Relaxed point defects in Ta2Ge (Pnma)

Each is one defect in a periodic cell, named by the atoms that it adds and removes. Nearby atoms may have rearranged, and its site needn't be the most stable one. Unless it was free, the lattice is the bulk crystal's, which may come from another functional.

One Ge vacancy (Ge15Ta32), relaxed in r2SCAN:
47
Lattice="-6.8039 -7.0437 0 6.8039 -7.0437 0 6.8039 0 8.4434" pbc="T T T"
Ta 2.438 -11.437 0.536
Ta -4.366 -7.933 0.536
Ta 2.383 -7.83 0.456
Ta 2.383 -4.496 0.456
Ge -1.703 -7.941 1.195
Ge 5.069 -7.902 1.182
Ge -1.703 -4.386 1.195
Ge 5.069 -4.424 1.182
Ta 0.305 -9.703 1.443
Ta 0.29 -6.163 1.442
Ta 0.305 -2.623 1.443
Ta 7.121 -6.163 1.45
Ta 3.704 -9.673 2.797
Ta -3.07 -6.163 2.78
Ta 3.699 -6.163 2.801
Ta 3.704 -2.653 2.797
Ge 1.704 -7.924 2.993
Ge 1.704 -4.403 2.993
Ge 1.722 -11.481 3.067
Ge 1.722 -0.846 3.067
Ta -0.946 -7.94 3.687
Ta 5.873 -7.896 3.688
Ta -0.946 -4.387 3.687
Ta 5.873 -4.431 3.688
Ta 0.957 -9.679 4.747
Ta 7.761 -9.692 4.747
Ta 0.949 -6.163 4.751
Ta 7.812 -6.163 4.92
Ge 5.104 -13.207 5.394
Ge 5.115 -9.657 5.421
Ge 5.104 -6.163 5.437
Ge 5.115 -2.67 5.421
Ta 3.14 -11.431 5.637
Ta 3.083 -7.921 5.646
Ta 9.944 -7.94 5.637
Ta 3.083 -4.405 5.646
Ta 6.499 -11.45 7.002
Ta -0.305 -7.921 7.002
Ta 6.502 -7.891 7.044
Ta 6.502 -4.436 7.044
Ge 1.688 -9.717 7.236
Ge 8.492 -9.654 7.236
Ge 1.693 -6.163 7.251
Ta 4.339 -9.689 7.908
Ta 4.344 -6.163 7.929
Ta 11.107 -6.163 7.862
Ta 4.339 -2.638 7.908
